Relaxed surfaces of GaZn2Al (R-3m)

Miller indices refer to the conventional cell with roughly a = 2.8 Å, c = 53.2 Å. A slab's termination, or an adsorbate's site, needn't be the most stable one. Unless it was free, the lattice is the bulk crystal's, which may come from another functional.

A (0001) slab (2 Al, 2 Ga and 4 Zn atoms), relaxed in r2SCAN+rVV10 with the first 4 atoms held:
8
Lattice="2.775 0 0 -1.3875 2.4033 0 0 0 29.867" pbc="T T F"
Zn 0 1.602 11.511
Al 0 0 13.768
Al 1.388 0.801 16.099
Zn 0 1.602 18.356
Ga 0 0 7.018
Zn 1.388 0.801 9.345
Zn 0 0 20.522
Ga 1.388 0.801 22.849
